Relaxed point defects in YLiTe2 (R-3m)

Each is one defect in a periodic cell, named by the atoms that it adds and removes. Nearby atoms may have rearranged, and its site needn't be the most stable one. Unless it was free, the lattice is the bulk crystal's, which may come from another functional.

One interstitial H atom (HLi3Te6Y3, net moment 0.5 μB), relaxed in r2SCAN with the lattice free:
13
Lattice="0.0001 -2.4542 7.274 -6.4002 -3.6833 -0.0016 0 -7.3667 -0.0034" pbc="T T T"
Te -4.256 -9.817 1.639
Te -0.012 -2.45 1.643
Te -2.134 -6.131 2.085
Li -2.134 -8.754 3.511
Li -6.276 -8.531 3.465
Li -4.392 -4.847 3.467
Te -6.261 -10.961 5.311
Te -4.407 -7.278 5.313
Te -2.134 -3.828 5.291
H -2.134 -8.612 6.697
Y -2.134 -6.357 7.146
Y -4.083 -9.709 7.155
Y -0.184 -9.71 7.154
